Relaxed structures from a DFT study of an O vacancy near the interface of amorphous Al2O3 on amorphous In3GaZn2O8

They can include metastable forms and reference structures, such as a clean host or a free molecule. Learned potentials proposed many of the starting structures, and made any amorphous part.

A periodic cell (Al52Ga10In30O157Zn20), relaxed in HSE06:
269
Lattice="11 0 0 0 11 0 0 0 26.1985" pbc="T T T"
O 7.538 9.466 0.24
O 0.328 10.059 0.198
In 8.244 3.523 0.392
O 5.53 7.184 0.604
In 2.584 3.75 0.655
Zn 6.924 0.225 0.793
Zn 3.595 0.338 0.763
O 9.244 5.166 1.022
Ga 5.742 5.303 1.04
O 5.995 3.193 1.131
In 3.463 7.466 1.088
O 1.31 7.709 1.127
In 9.382 9.085 1.075
O 3.872 5.22 1.413
In 0.103 6.005 1.41
Zn 0.059 2.407 1.608
O 9.186 2.257 1.706
O 3.27 9.671 1.741
O 3.302 2.029 1.917
Zn 1.332 9.709 1.946
O 1.053 3.968 2.266
O 5.866 0.127 2.426
O 9.469 7.484 2.398
O 0.869 0.79 2.573
O 8.867 10.489 2.582
O 6.533 5.669 2.748
Zn 8.474 5.719 2.725
In 5.367 2.125 2.768
O 3.911 7.263 3.143
Zn 4.135 5.167 3.419
Ga 10.335 0.079 3.505
Ga 2.355 1.53 3.48
Zn 8.881 2.698 3.542
O 0.577 6.491 3.603
O 0.26 9.433 3.637
In 4.26 9.432 3.578
O 7.166 1.952 3.954
O 9.447 4.484 4.022
Ga 10.211 7.725 4.109
O 4.744 3.499 4.176
O 6.137 8.928 4.194
In 7.262 10.695 4.158
O 3.525 0.332 4.292
In 0.656 4.425 4.306
Zn 2.32 7.089 4.294
O 10.037 1.465 4.622
In 6.44 6.9 4.582
O 2.676 5.255 4.832
O 1.774 2.568 4.89
O 8.547 7.134 4.995
O 2.941 8.684 5.233
Zn 1.187 9.48 5.395
In 6.31 2.876 5.62
O 8.816 10.166 5.606
O 6.865 4.989 5.678
O 10.84 8.09 5.891
Zn 4.332 0.497 6.047
O 6.352 0.491 6.001
In 8.967 4.967 6.057
In 3.11 3.879 6.232
O 0.117 4.853 6.279
O 5.171 6.929 6.26
In 9.153 1.04 6.496
Zn 1.159 1.59 6.537
O 4.511 2.385 6.611
O 8.11 2.94 6.759
In 8.884 8.396 6.836
O 1.156 10.652 6.88
Zn 0.374 6.568 7.065
In 3.891 8.237 7.119
Zn 5.863 5.463 7.309
O 10.592 2.043 7.499
O 9.347 6.401 7.64
O 4.327 10.265 7.596
O 2.12 2.824 7.77
O 1.782 7.751 7.871
O 7.184 8.732 7.974
In 6.448 10.747 8.007
O 4.167 4.705 8.072
Ga 0.929 9.46 8.232
O 8.365 0.554 8.419
In 4.004 2.517 8.702
O 10.181 9.123 8.791
O 5.959 1.71 8.937
In 7.78 2.773 8.86
O 6.817 4.817 8.921
In 0.357 2.998 9.126
O 4.387 7.993 9.211
Zn 8.631 5.587 9.253
O 9.427 3.835 9.741
Zn 2.235 7.502 9.827
O 1.829 9.625 9.842
In 3.966 10.064 9.842
In 6.552 8.126 9.866
O 3.299 1.018 9.953
In 4.777 5.224 10.033
In 9.263 0.101 10.216
O 6.074 10.153 10.177
O 10.897 1.288 10.34
Ga 10.122 8.06 10.349
O 1.756 3.79 10.423
O 8.482 7.187 10.418
Zn 1.56 0.441 10.664
O 4.569 3.27 10.708
O 0.49 6.918 10.66
Zn 5.933 1.654 10.928
O 7.961 1.691 10.912
O 3.173 6.323 11.053
O 5.983 6.495 11.142
O 9.818 9.519 11.53
Ga 2.948 2.864 11.592
In 9.191 2.98 11.925
In 1.362 5.35 11.887
O 3.71 9.518 12.01
Zn 7.835 6.421 12.175
O 2.106 1.377 12.303
In 4.465 7.467 12.295
O 10.806 4.004 12.506
O 5.343 1.211 12.688
O 7.965 4.573 12.704
O 6.208 8.541 12.726
Zn 5.501 10.324 12.768
O 2.884 4.183 12.867
O 10.032 1.413 13.326
Ga 9.909 8.975 13.314
O 8.678 7.599 13.52
Ga 0.856 1.463 13.61
In 2.455 9.43 13.659
O 0.605 8.391 13.767
O 0.839 5.691 14.031
O 3.398 7.512 14.011
Ga 5.905 1.984 14.226
Al 10.954 4.219 14.236
O 5.641 3.831 14.265
Al 7.426 4.197 14.33
Zn 3.839 4.48 14.414
O 7.708 2.414 14.481
In 7.119 8.548 14.594
O 1.363 10.962 14.553
O 6.344 10.498 14.679
O 0.967 2.886 14.766
O 9.408 9.941 14.834
Al 0.721 7.099 14.983
In 9.164 1.089 15.231
O 9.517 4.442 15.272
O 7.273 5.661 15.417
O 3.059 9.375 15.721
O 4.067 5.779 15.941
O 10.186 7.261 15.9
Al 3.63 7.628 15.856
O 5.624 7.7 15.94
O 5.267 1.581 15.967
Al 8.94 5.988 16.041
O 1.919 6.878 16.221
Al 6.156 0.069 16.314
O 3.029 3.538 16.299
Al 9.755 8.976 16.318
Al 1.829 10.531 16.258
Al 1.251 2.643 16.535
Al 5.775 5.903 16.502
O 8.066 8.468 16.621
O 10.418 2.053 16.7
Al 2.391 5.202 16.715
O 7.846 0.383 16.795
O 2.089 1.141 16.873
O 0.287 9.734 16.925
Al 4.545 2.877 16.98
O 0.674 4.334 17.037
Al 9.796 3.632 17.284
O 5.722 4.211 17.299
O 5.488 9.857 17.4
Al 6.52 8.291 17.489
O 8.866 5.204 17.635
O 8.059 2.877 17.764
O 3.833 7.761 17.862
Al 7.275 4.395 18.14
O 2.583 10.266 18.218
Al 7.922 1.237 18.333
Al 4.074 9.411 18.34
O 4.199 2.044 18.469
O 2.542 5.32 18.464
Al 2.541 1.139 18.712
Al 0.825 9.641 18.664
O 1.433 2.59 18.773
Al 2.685 6.982 18.952
O 10.204 3.523 19.129
Al 1.083 4.392 19.064
O 6.466 0.642 19.156
O 1.308 8.026 19.161
O 6.797 8.554 19.236
O 10.135 9.123 19.258
O 9.321 0.913 19.36
O 0.035 5.79 19.436
O 0.776 0.233 19.54
Al 10.876 1.883 19.497
Al 7.185 6.814 19.641
O 7.466 4.752 19.87
Al 9.423 5.069 19.895
Al 10.636 7.468 19.899
Al 5.063 1.573 19.975
O 8.897 6.832 20.014
O 4.511 9.393 20.13
Al 6.354 10.026 20.282
Al 9.464 10.384 20.251
O 3.33 0.908 20.405
O 3.406 6.814 20.55
O 1.812 4.339 20.893
O 5.91 6.422 20.851
O 5.887 2.868 20.974
O 7.951 10.238 21.049
O 0.428 1.932 21.244
Al 6.106 4.672 21.321
Al 4.806 7.798 21.284
Al 0.935 0.221 21.442
O 5.551 0.401 21.374
O 2.052 9.85 21.538
Al 3.768 10.506 21.474
O 9.81 4.663 21.592
Al 2.913 5.525 21.635
O 0.116 7.464 21.612
O 10.392 10.437 21.724
O 6.138 8.828 21.95
Al 1.341 3.124 22.076
O 4.33 4.606 22.212
Al 6.489 1.711 22.303
Al 1.667 8.18 22.376
Al 0.07 5.781 22.488
O 3.595 8.297 22.573
Al 7.525 9.609 22.637
O 8.146 2.324 22.686
O 7.15 4.879 22.828
O 1.845 6.328 22.786
O 2.726 2.445 23.009
Al 8.805 4.145 22.962
O 0.592 4.067 23.318
O 3.953 10.942 23.279
O 0.989 0.441 23.417
Al 10.417 10.018 23.414
O 6.994 0.106 23.544
Al 4.115 3.419 23.512
O 8.941 8.925 23.452
O 5.556 2.401 23.684
O 9.759 5.908 23.723
O 0.708 8.826 23.849
Al 2.619 0.88 23.866
O 4.968 6.458 24.082
Al 6.512 5.779 24.232
Al 4.1 7.923 24.202
Al 8.538 1.546 24.251
Al 5.383 10.819 24.327
Al 9.201 7.401 24.391
O 9.806 0.336 24.549
O 9.322 3.378 24.593
O 7.51 7.137 24.824
O 5.342 9.117 24.802
Al 0.06 3.826 24.956
Al 0.508 0.592 25.344
O 3.989 3.392 25.297
O 2.776 8.052 25.339
O 2.325 0.608 25.54
O 7.442 1.799 25.635
Al 5.665 2.582 25.584
O 6.576 4.642 25.586
Al 0.974 8.41 25.61
O 5.169 0.764 25.82
O 0.424 2.308 25.845
O 10.216 7.779 25.774
Al 6.501 8.224 25.806
O 1.008 4.917 25.97

A periodic cell (Al52Ga10In30O157Zn20, charge +1, net moment 1 μB), relaxed in HSE06:
269
Lattice="11 0 0 0 11 0 0 0 26.1985" pbc="T T T"
O 7.531 9.463 0.229
O 0.314 10.034 0.206
In 8.194 3.513 0.457
O 5.501 7.171 0.569
In 2.569 3.742 0.697
Zn 6.954 0.229 0.816
Zn 3.599 0.328 0.767
O 9.233 5.157 1.012
O 5.984 3.159 1.145
Ga 5.726 5.302 1.056
In 3.441 7.458 1.095
O 1.295 7.687 1.126
In 9.37 9.069 1.09
O 3.862 5.216 1.413
In 0.1 5.975 1.454
Zn 0.046 2.392 1.64
O 9.174 2.236 1.712
O 3.263 9.659 1.733
O 3.296 2.021 1.902
Zn 1.326 9.696 1.953
O 1.03 3.965 2.281
O 5.865 0.13 2.415
O 9.471 7.468 2.403
O 0.863 0.764 2.568
O 8.857 10.496 2.561
O 6.527 5.667 2.741
Zn 8.467 5.723 2.726
In 5.34 2.115 2.805
O 3.921 7.26 3.135
Zn 4.146 5.198 3.42
Ga 10.318 0.059 3.524
Ga 2.351 1.505 3.457
Zn 8.89 2.713 3.55
O 0.583 6.488 3.62
O 0.248 9.417 3.624
In 4.277 9.44 3.565
O 7.165 1.971 3.943
O 9.454 4.502 4.024
Ga 10.213 7.72 4.119
In 7.267 10.697 4.147
O 4.733 3.527 4.198
O 6.157 8.93 4.163
O 3.593 0.374 4.263
In 0.659 4.426 4.343
Zn 2.335 7.101 4.307
O 10.049 1.481 4.603
In 6.442 6.917 4.595
O 1.794 2.569 4.847
O 2.67 5.269 4.827
O 8.553 7.14 5.002
O 2.989 8.703 5.211
Zn 1.209 9.449 5.363
O 8.865 10.163 5.548
In 6.368 2.904 5.623
O 6.862 5.012 5.688
O 10.859 8.089 5.893
Zn 4.378 0.518 6.038
O 6.413 0.497 6.005
In 3.205 3.844 6.131
In 8.971 5.024 6.055
O 0.109 4.829 6.337
O 5.218 7.001 6.307
In 9.13 1.042 6.462
Zn 1.235 1.526 6.453
O 4.596 2.392 6.618
O 8.182 2.981 6.757
In 8.889 8.437 6.838
O 1.325 10.621 6.828
Zn 0.404 6.58 7.077
In 3.923 8.319 7.135
Zn 5.873 5.503 7.325
O 10.683 1.793 7.503
O 9.371 6.468 7.631
O 4.34 10.354 7.638
O 2.173 2.817 7.655
O 1.828 7.793 7.853
O 7.22 8.809 8.033
In 6.45 10.811 8.044
O 4.21 4.719 8.103
Ga 0.972 9.495 8.199
O 8.365 0.616 8.406
In 4.028 2.587 8.692
O 10.22 9.218 8.795
In 7.8 2.807 8.854
In 0.393 3.027 8.911
O 6.872 4.842 8.934
O 5.958 1.76 8.973
Zn 8.666 5.651 9.229
O 4.384 8.122 9.272
O 9.542 3.904 9.636
Zn 2.382 7.586 9.781
O 1.847 9.732 9.824
In 6.589 8.234 9.938
In 3.969 10.206 9.888
O 3.222 1.177 10.041
In 4.911 5.22 10.054
In 9.257 0.115 10.197
O 6.071 10.262 10.249
O 1.796 3.676 10.268
Ga 10.197 8.105 10.318
O 10.805 1.467 10.44
O 8.557 7.234 10.424
O 0.6 6.969 10.539
Zn 1.426 0.461 10.656
O 4.625 3.302 10.762
O 8.023 1.781 10.89
Zn 6.035 1.804 11
O 3.267 6.331 11.036
O 6.051 6.541 11.178
Ga 2.958 2.687 11.473
In 1.462 5.295 11.524
O 9.932 9.524 11.569
In 9.503 3.016 11.694
Zn 7.902 6.366 12.102
O 3.739 9.592 12.051
O 2.057 1.262 12.332
In 4.502 7.539 12.277
O 10.875 4.368 12.517
O 8.042 4.469 12.503
O 2.696 4.044 12.725
O 6.252 8.639 12.674
O 5.39 1.377 12.79
Zn 5.522 10.449 12.793
O 10.021 1.551 13.349
Ga 9.969 8.878 13.315
O 8.715 7.508 13.547
Ga 0.84 1.368 13.648
In 2.479 9.425 13.68
O 0.66 8.216 13.761
O 3.474 7.576 14.046
Al 0.166 4.237 14.22
Al 7.982 4.23 14.204
Ga 5.837 2.304 14.278
Zn 3.389 4.39 14.371
O 5.354 4.089 14.502
In 7.134 8.516 14.527
O 7.651 2.552 14.602
O 1.282 10.859 14.595
O 6.308 10.416 14.704
O 0.976 2.799 14.781
O 1.271 5.452 14.79
O 9.413 9.904 14.811
O 9.592 4.586 14.982
Al 0.82 7.11 15.127
In 9.105 1.088 15.192
O 7.344 5.623 15.174
Al 5.61 5.469 15.728
O 3.857 5.774 15.829
O 3.139 9.428 15.765
Al 8.956 6.045 15.887
O 10.228 7.27 15.912
Al 3.648 7.63 15.918
O 5.253 1.67 15.984
O 5.692 7.431 15.985
Al 6.106 0.119 16.264
O 2.909 3.542 16.345
Al 9.757 8.97 16.316
Al 1.826 10.502 16.293
O 1.919 7.134 16.469
Al 1.185 2.625 16.572
Al 2.187 5.27 16.579
O 8.068 8.367 16.599
O 10.321 2.066 16.682
O 7.809 0.361 16.769
O 2.036 1.127 16.904
Al 4.472 2.97 16.984
O 0.272 9.727 16.957
O 0.515 4.285 17.117
O 5.708 4.371 17.224
Al 9.758 3.598 17.405
O 8.728 5.162 17.414
Al 6.465 8.335 17.357
O 5.494 9.856 17.363
O 7.995 2.814 17.841
O 3.938 7.753 17.887
Al 7.25 4.332 18.059
O 2.57 10.265 18.244
Al 7.889 1.16 18.338
Al 4.067 9.417 18.322
O 2.455 5.315 18.374
O 4.194 2.124 18.483
Al 2.516 1.155 18.721
Al 0.823 9.62 18.69
O 1.361 2.574 18.8
Al 2.686 6.964 18.863
Al 1.049 4.399 19.044
O 6.418 0.57 19.142
O 6.675 8.146 19.08
O 10.099 3.503 19.205
O 1.335 8.019 19.213
O 10.131 9.07 19.26
O 9.289 0.871 19.363
O 10.947 5.785 19.386
O 0.728 0.203 19.585
Al 10.83 1.863 19.556
O 7.453 4.957 19.692
Al 10.675 7.458 19.944
Al 5.053 1.582 19.974
Al 9.409 5.071 19.992
Al 7.253 6.795 20.044
O 4.512 9.396 20.108
Al 9.475 10.342 20.244
O 8.943 6.858 20.265
Al 6.283 10.026 20.308
O 3.333 0.913 20.379
O 3.405 6.754 20.495
O 1.74 4.343 20.888
O 7.926 10.11 20.95
O 5.922 2.869 20.969
O 5.858 6.339 21.021
O 0.384 1.915 21.283
Al 4.745 7.759 21.272
O 5.536 0.403 21.367
Al 0.883 0.199 21.494
Al 5.93 4.609 21.504
O 2.034 9.85 21.548
Al 3.733 10.518 21.465
O 9.796 4.618 21.642
Al 2.86 5.516 21.622
O 0.153 7.428 21.641
O 6.154 8.765 21.84
O 10.335 10.414 21.751
Al 1.3 3.12 22.094
O 4.229 4.531 22.232
Al 6.49 1.675 22.351
Al 1.663 8.174 22.412
Al 0.074 5.766 22.553
O 3.584 8.274 22.561
Al 7.511 9.573 22.605
O 8.14 2.306 22.723
O 1.858 6.313 22.822
O 7.118 4.841 22.869
O 2.675 2.401 23.016
Al 8.787 4.141 23.018
O 3.933 10.924 23.263
O 0.954 0.404 23.423
O 0.591 4.071 23.353
O 8.911 8.903 23.445
O 6.934 0.056 23.48
Al 10.386 10 23.451
Al 4.043 3.369 23.566
O 5.524 2.405 23.679
O 9.717 5.894 23.732
Al 2.586 0.832 23.873
O 0.687 8.809 23.858
O 4.933 6.401 24.034
Al 4.08 7.871 24.203
Al 8.598 1.603 24.304
Al 6.483 5.764 24.274
Al 5.358 10.782 24.325
Al 9.17 7.389 24.41
O 9.792 0.324 24.579
O 9.327 3.368 24.621
O 7.478 7.128 24.824
O 5.335 9.073 24.757
Al 0.064 3.809 25.001
O 3.959 3.35 25.329
O 2.757 8.031 25.327
Al 0.496 0.566 25.388
O 2.312 0.564 25.542
O 7.431 1.79 25.629
Al 5.647 2.552 25.602
O 6.551 4.626 25.61
Al 0.955 8.387 25.625
O 5.159 0.736 25.801
O 10.192 7.779 25.769
Al 6.487 8.228 25.813
O 0.419 2.284 25.864
O 1.007 4.91 25.988
